Relaxed point defects in YSc2SbO7 (Cmcm)

Each is one defect in a periodic cell, named by the atoms that it adds and removes. Nearby atoms may have rearranged, and its site needn't be the most stable one. Unless it was free, the lattice is the bulk crystal's, which may come from another functional.

One interstitial O atom (O43Sb6Sc12Y6, charge -2), loosely relaxed in r2SCAN:
67
Lattice="3.5781 -5.0448 -7.2621 3.5781 5.0448 -7.2621 7.1562 0 7.2621" pbc="T T T"
Y 7.143 0.031 -10.887
Sc 5.464 -2.656 -9.113
O 7.141 -1.476 -9.128
O 10.736 0.781 -9.113
Sc 5.242 2.444 -9.052
O 7.085 1.452 -9.047
O 5.039 -1.23 -7.55
O 9.243 -1.235 -7.563
O 5.697 3.811 -7.506
Y 7.137 0.029 -7.283
Sb 10.71 0.017 -7.304
O 5.539 -3.727 -7.249
O 9.285 1.343 -7.051
O 4.987 1.352 -7.024
O 7.143 -3.756 -5.471
O 3.609 -3.535 -5.466
Sc 5.404 -2.535 -5.469
Sc 8.883 -2.536 -5.485
O 7.142 -1.263 -5.469
O 3.558 -0.733 -5.451
O 10.727 -0.731 -5.48
O 7.144 1.449 -5.462
Sc 5.486 2.666 -5.45
Sc 8.802 2.669 -5.478
O 3.535 3.661 -5.458
O 7.142 4.007 -5.468
O 2.109 1.304 -3.912
O 4.996 1.348 -3.881
O 12.18 1.303 -3.908
O 9.307 1.36 -3.905
Sb 7.139 -4.933 -3.769
O 5.534 -3.719 -3.66
O 8.744 -3.721 -3.688
Y 7.153 0.022 -3.65
Sb 10.714 0.024 -3.66
Sb 3.574 0.017 -3.629
O 2.142 -1.296 -3.39
O 12.131 -1.293 -3.414
O 5.043 -1.226 -3.358
O 9.243 -1.218 -3.369
O 5.705 3.816 -3.44
O 8.588 3.815 -3.431
O 7.199 1.451 -1.887
Sc 5.248 2.425 -1.88
Sc 9.043 2.445 -1.884
O 10.721 -3.602 -1.836
Sc 8.82 -2.657 -1.821
Sc 5.459 -2.623 -1.795
O 7.144 -1.482 -1.8
O 3.541 0.786 -1.822
O 10.727 0.812 -1.834
O 10.72 3.6 -1.837
O 9.308 -1.287 -0.254
O 8.564 3.751 -0.282
O 5.003 -1.231 -0.233
Y 10.731 -5.016 -0.029
Y 7.147 0.025 -0.047
Sb 10.73 0.025 -0.007
O 5.172 1.322 -0.019
Sb 3.567 0.106 0.092
O 8.594 -3.737 0.235
O 9.269 1.311 0.236
Sc 9.088 -2.365 1.801
O 7.173 -1.386 1.788
O 7.097 1.509 1.787
Sc 8.778 2.68 1.789
Y 7.13 0.032 3.618

One interstitial O atom (O43Sb6Sc12Y6, charge +2), loosely relaxed in r2SCAN:
67
Lattice="3.5781 -5.0448 -7.2621 3.5781 5.0448 -7.2621 7.1562 0 7.2621" pbc="T T T"
Y 7.098 0.077 -10.918
O 7.179 -1.57 -9.213
Sc 5.474 -2.663 -9.135
O 10.697 0.78 -9.063
O 7.124 1.379 -9.05
Sc 5.246 2.444 -9.079
O 9.315 -1.325 -7.588
O 5.08 -1.188 -7.577
Y 7.273 -0.299 -7.459
O 5.652 3.856 -7.529
Sb 10.732 -0.006 -7.256
O 5.75 -3.657 -7.053
O 9.259 1.273 -6.954
O 4.874 1.472 -6.932
O 6.926 1.655 -6.284
O 3.589 -3.527 -5.476
Sc 5.263 -2.375 -5.458
O 7.185 -1.38 -5.463
O 3.626 -0.78 -5.465
Sc 8.941 2.787 -5.463
Sc 9.075 -2.414 -5.441
O 10.685 -0.801 -5.449
Sc 5.334 2.892 -5.402
O 3.52 3.719 -5.448
O 7.109 1.574 -4.961
O 4.996 1.348 -3.956
O 5.714 -3.699 -3.878
O 8.6 -3.716 -3.857
O 2.139 1.306 -3.885
O 9.3 1.334 -3.946
O 12.17 1.312 -3.902
Sb 3.584 0.004 -3.658
Sb 7.15 -5.007 -3.632
Sb 10.726 0.015 -3.64
Y 7.188 -0.244 -3.49
O 2.149 -1.294 -3.404
O 5.045 -1.27 -3.357
O 12.16 -1.281 -3.404
O 5.69 3.797 -3.419
O 8.597 3.776 -3.409
O 9.274 -1.264 -3.323
O 7.177 1.356 -1.86
Sc 5.303 2.35 -1.913
O 10.733 -3.609 -1.82
Sc 5.438 -2.671 -1.773
Sc 8.835 -2.678 -1.774
O 3.628 0.775 -1.848
O 10.736 0.822 -1.821
Sc 9.049 2.421 -1.834
O 10.721 3.575 -1.845
O 7.143 -1.547 -1.717
O 8.595 3.752 -0.252
O 5.007 -1.287 -0.228
O 9.302 -1.295 -0.238
Y 10.706 -5.006 -0.039
Sb 3.576 0.042 -0.015
Y 7.159 0.039 0.018
Sb 10.727 0.003 -0.012
O 5.043 1.308 0.237
O 8.584 -3.74 0.252
O 9.294 1.308 0.252
Sc 9.086 -2.379 1.804
O 7.165 -1.387 1.818
O 3.561 -0.742 1.804
O 7.163 1.488 1.818
Sc 8.806 2.667 1.818
Y 7.169 0.027 3.647

One interstitial O atom (O43Sb6Sc12Y6, charge -1, atomic moments summing to 0.9 μB), loosely relaxed in r2SCAN:
67
Lattice="3.5781 -5.0448 -7.2621 3.5781 5.0448 -7.2621 7.1562 0 7.2621" pbc="T T T"
Y 7.115 0.022 -10.889
Sc 5.468 -2.629 -9.112
O 7.148 -1.482 -9.119
O 10.758 0.767 -9.105
O 7.085 1.458 -9.056
Sc 5.233 2.441 -9.067
O 5.025 -1.223 -7.59
O 9.261 -1.263 -7.547
O 5.693 3.821 -7.523
Y 7.105 0.041 -7.279
Sb 10.72 0.016 -7.291
O 5.653 -3.698 -7.117
O 9.283 1.326 -7.055
O 4.985 1.352 -7.029
Sc 8.945 -2.438 -5.594
O 3.612 -3.526 -5.456
O 7.137 -1.226 -5.469
O 3.587 -0.748 -5.463
O 10.718 -0.742 -5.473
O 7.141 1.483 -5.469
Sc 5.476 2.666 -5.457
Sc 8.803 2.67 -5.478
O 3.54 3.658 -5.461
O 7.13 4.057 -5.47
O 7.171 -3.669 -5.445
Sc 5.353 -2.451 -5.33
O 2.11 1.303 -3.922
O 5.005 1.322 -3.877
O 9.297 1.348 -3.91
O 12.174 1.303 -3.908
O 8.648 -3.71 -3.794
Sb 7.108 -4.994 -3.723
O 5.535 -3.758 -3.651
Y 7.178 0.042 -3.661
Sb 10.713 0.022 -3.655
Sb 3.567 0.013 -3.643
O 2.119 -1.286 -3.414
O 5.021 -1.266 -3.375
O 12.144 -1.289 -3.411
O 9.257 -1.232 -3.367
O 5.688 3.773 -3.435
O 8.584 3.808 -3.423
O 7.2 1.455 -1.88
Sc 5.244 2.398 -1.883
Sc 9.051 2.439 -1.87
O 10.721 -3.61 -1.837
Sc 5.461 -2.647 -1.786
Sc 8.815 -2.629 -1.816
O 7.139 -1.481 -1.814
O 3.517 0.768 -1.83
O 10.714 0.822 -1.836
O 10.719 3.606 -1.839
O 9.294 -1.286 -0.257
O 8.584 3.759 -0.267
O 5.017 -1.269 -0.231
Y 10.717 -5.026 -0.015
Y 7.166 0.022 -0.042
Sb 10.727 0.024 -0.017
O 5.17 1.292 -0.025
Sb 3.597 0.058 0.052
O 8.599 -3.738 0.24
O 9.266 1.304 0.239
Sc 9.081 -2.372 1.799
O 7.169 -1.387 1.79
O 7.093 1.522 1.783
Sc 8.785 2.675 1.79
Y 7.154 0.017 3.602

One interstitial O atom (O43Sb6Sc12Y6, charge +1, atomic moments summing to 0.9 μB), loosely relaxed in r2SCAN:
67
Lattice="3.5781 -5.0448 -7.2621 3.5781 5.0448 -7.2621 7.1562 0 7.2621" pbc="T T T"
Y 7.11 0.067 -10.918
O 7.162 -1.552 -9.195
Sc 5.465 -2.66 -9.122
O 10.709 0.778 -9.075
O 7.137 1.383 -9.056
Sc 5.24 2.418 -9.051
O 9.294 -1.304 -7.58
O 5.061 -1.216 -7.562
O 5.661 3.84 -7.525
Y 7.23 -0.248 -7.442
Sb 10.738 -0.008 -7.267
O 5.738 -3.672 -7.044
O 9.31 1.296 -6.963
O 4.864 1.437 -6.961
O 7.034 1.729 -6.274
O 3.593 -3.538 -5.477
Sc 5.252 -2.375 -5.464
O 7.168 -1.361 -5.458
O 3.603 -0.788 -5.458
O 10.7 -0.799 -5.455
Sc 8.951 2.778 -5.465
Sc 9.065 -2.398 -5.44
Sc 5.34 2.811 -5.423
O 3.521 3.696 -5.449
O 7.168 1.635 -4.915
O 5.711 -3.705 -3.882
O 8.586 -3.706 -3.864
O 2.116 1.291 -3.889
O 4.976 1.328 -3.938
O 12.199 1.292 -3.901
O 9.354 1.364 -3.93
Sb 7.147 -5.013 -3.64
Sb 3.573 0 -3.646
Sb 10.73 0.018 -3.642
Y 7.152 -0.213 -3.491
O 2.141 -1.301 -3.389
O 12.15 -1.295 -3.401
O 5.686 3.792 -3.415
O 8.613 3.795 -3.404
O 5.034 -1.279 -3.35
O 9.263 -1.255 -3.347
O 7.16 1.381 -1.866
Sc 5.277 2.358 -1.911
Sc 9.058 2.403 -1.857
O 10.731 -3.621 -1.823
Sc 5.448 -2.67 -1.767
Sc 8.837 -2.669 -1.786
O 3.599 0.779 -1.836
O 10.733 0.804 -1.825
O 10.724 3.564 -1.836
O 7.148 -1.544 -1.733
O 8.594 3.743 -0.262
O 5.032 -1.263 -0.235
O 9.315 -1.307 -0.245
Y 10.714 -5.023 -0.036
Sb 3.576 0.036 -0.01
Sb 10.723 0.02 -0.008
Y 7.167 0.054 0.001
O 8.607 -3.754 0.242
O 5.028 1.326 0.233
O 9.237 1.281 0.236
Sc 9.087 -2.387 1.803
O 7.185 -1.371 1.807
O 3.568 -0.733 1.805
O 7.14 1.492 1.826
Sc 8.799 2.652 1.806
Y 7.171 0.02 3.648

One interstitial O atom (O113Sb16Sc32Y16), loosely relaxed in r2SCAN:
177
Lattice="14.3125 0 0 7.1562 -10.0895 -7.2621 7.1562 10.0895 -7.2621" pbc="T T T"
Sb 17.885 -0.002 -14.519
Y 21.467 0.002 -14.518
Y 28.617 0.002 -14.519
Sc 16.212 -2.386 -12.702
Sc 19.555 -2.396 -12.705
Sc 23.369 -2.396 -12.706
Sc 26.711 -2.395 -12.706
O 14.298 -1.408 -12.706
O 21.469 -1.408 -12.708
O 17.885 -0.76 -12.702
O 25.041 -0.777 -12.711
O 14.308 1.489 -12.704
O 21.462 1.488 -12.708
O 12.873 -3.752 -11.147
O 15.758 -3.738 -11.107
O 20.018 -3.743 -11.112
O 22.904 -3.75 -11.148
O 12.174 1.289 -11.141
O 16.446 1.298 -11.143
O 19.329 1.299 -11.141
O 23.595 1.29 -11.148
Sb 14.315 -5.045 -10.889
Sb 21.47 -5.048 -10.877
Y 14.311 0.003 -10.896
Sb 17.887 0.003 -10.887
Y 21.461 0.004 -10.898
Sb 25.04 -0.005 -10.895
Sb 14.311 5.044 -10.885
Y 17.885 5.043 -10.889
Sb 21.461 5.045 -10.888
Y 25.041 5.038 -10.889
Y 17.895 -4.913 -10.747
O 12.167 -1.303 -10.639
O 16.439 -1.289 -10.63
O 19.331 -1.291 -10.631
O 23.601 -1.302 -10.643
O 12.868 3.743 -10.647
O 22.899 3.745 -10.637
O 15.754 3.751 -10.632
O 20.015 3.754 -10.637
O 10.733 -6.539 -9.069
O 17.875 -6.498 -9.055
O 14.307 -4.277 -9.069
O 21.491 -4.25 -9.063
O 10.729 -3.65 -9.083
Sc 12.626 -2.663 -9.079
Sc 23.146 -2.659 -9.076
Sc 15.961 -2.629 -9.052
Sc 19.818 -2.627 -9.053
O 14.297 -1.49 -9.071
O 21.476 -1.479 -9.075
O 10.717 0.776 -9.082
O 17.886 0.775 -9.072
O 14.329 1.408 -9.093
O 21.449 1.411 -9.085
Sc 9.047 2.386 -9.073
Sc 12.411 2.378 -9.089
Sc 16.215 2.397 -9.07
Sc 19.554 2.398 -9.075
O 10.728 3.555 -9.096
O 17.885 3.559 -9.076
O 14.311 5.819 -9.068
O 21.462 5.826 -9.073
O 10.729 6.457 -9.075
O 17.885 6.456 -9.072
Sc 12.639 7.437 -9.068
Sc 15.985 7.44 -9.077
Sc 19.787 7.446 -9.079
Sc 23.131 7.443 -9.073
O 17.889 -3.575 -9.002
O 8.588 -6.348 -7.516
O 12.865 -6.35 -7.505
O 15.746 -6.342 -7.508
O 20.014 -6.336 -7.478
O 12.141 -1.361 -7.514
O 9.303 -1.343 -7.51
O 16.442 -1.292 -7.5
O 19.336 -1.286 -7.499
O 8.561 3.735 -7.516
O 12.902 3.717 -7.545
O 15.765 3.754 -7.495
O 20.002 3.757 -7.508
O 9.285 8.79 -7.505
O 12.172 8.79 -7.507
O 16.444 8.797 -7.518
O 19.326 8.799 -7.518
Sb 14.304 -5.051 -7.253
Sb 7.156 -5.046 -7.253
Y 10.729 -5.049 -7.253
Sb 10.731 -0.025 -7.279
Y 14.318 -0.021 -7.273
Sb 17.887 0.003 -7.254
Y 21.465 -0.024 -7.274
Y 10.723 5.043 -7.312
Sb 14.308 5.038 -7.251
Y 17.882 5.046 -7.261
Sb 21.453 5.045 -7.261
Y 17.886 -5.038 -7.219
O 9.211 1.205 -7.053
O 12.283 1.174 -7.092
O 9.286 -8.797 -7.008
O 12.175 -8.797 -7.01
O 16.441 -8.792 -7.011
O 19.326 -8.793 -7
O 8.607 -3.766 -6.99
O 12.859 -3.766 -7.003
O 15.744 -3.749 -6.997
O 20.031 -3.744 -6.998
O 16.449 1.3 -7.007
O 19.32 1.305 -7.01
O 8.603 6.32 -6.998
O 12.85 6.321 -7.01
O 15.743 6.344 -7.003
O 20.021 6.349 -7.009
O 10.672 2.852 -6.067
Sc 12.689 2.576 -5.516
Sc 5.484 -7.439 -5.438
Sc 8.826 -7.443 -5.442
Sc 12.632 -7.442 -5.443
Sc 15.975 -7.444 -5.441
O 10.729 -6.458 -5.443
O 17.88 -6.457 -5.434
O 7.165 -5.821 -5.438
O 14.306 -5.825 -5.439
O 10.733 -3.556 -5.433
O 17.887 -3.555 -5.435
Sc 9.062 -2.399 -5.443
Sc 12.401 -2.397 -5.45
Sc 16.21 -2.398 -5.434
Sc 19.563 -2.397 -5.434
O 7.154 -1.423 -5.44
O 14.308 -1.421 -5.443
O 10.733 -0.758 -5.448
O 17.886 -0.778 -5.439
O 7.109 1.447 -5.448
O 14.339 1.457 -5.445
Sc 5.443 2.649 -5.444
Sc 8.7 2.59 -5.439
Sc 15.99 2.65 -5.437
O 17.889 3.629 -5.441
O 7.128 4.259 -5.444
O 14.3 4.254 -5.433
O 17.886 6.53 -5.443
O 10.721 6.603 -5.418
O 11.088 4.042 -5.322
O 5.708 -3.752 -3.87
O 15.752 -3.753 -3.874
O 8.595 -3.746 -3.871
O 12.866 -3.744 -3.875
O 5.007 1.298 -3.876
O 9.26 1.294 -3.87
O 12.168 1.315 -3.894
O 16.445 1.295 -3.872
Sb 3.572 -0.003 -3.624
Y 7.148 -0.025 -3.614
Sb 10.729 0.016 -3.634
Y 14.304 -0.005 -3.623
Y 17.883 5.04 -3.627
O 5.017 -1.296 -3.372
O 9.295 -1.291 -3.375
O 12.173 -1.28 -3.376
O 16.441 -1.298 -3.373
O 5.72 3.746 -3.368
O 8.621 3.751 -3.419
O 15.777 3.757 -3.384
O 12.917 3.763 -3.259
O 7.151 -1.492 -1.812
O 14.308 -1.491 -1.811
O 3.573 0.77 -1.809
O 10.727 0.795 -1.817
O 7.155 1.412 -1.814
O 14.304 1.405 -1.808
Sc 1.9 2.395 -1.816
Sc 5.246 2.392 -1.807
Sc 9.06 2.404 -1.817
Sc 12.408 2.413 -1.795
Sb 10.728 0.004 -0.002
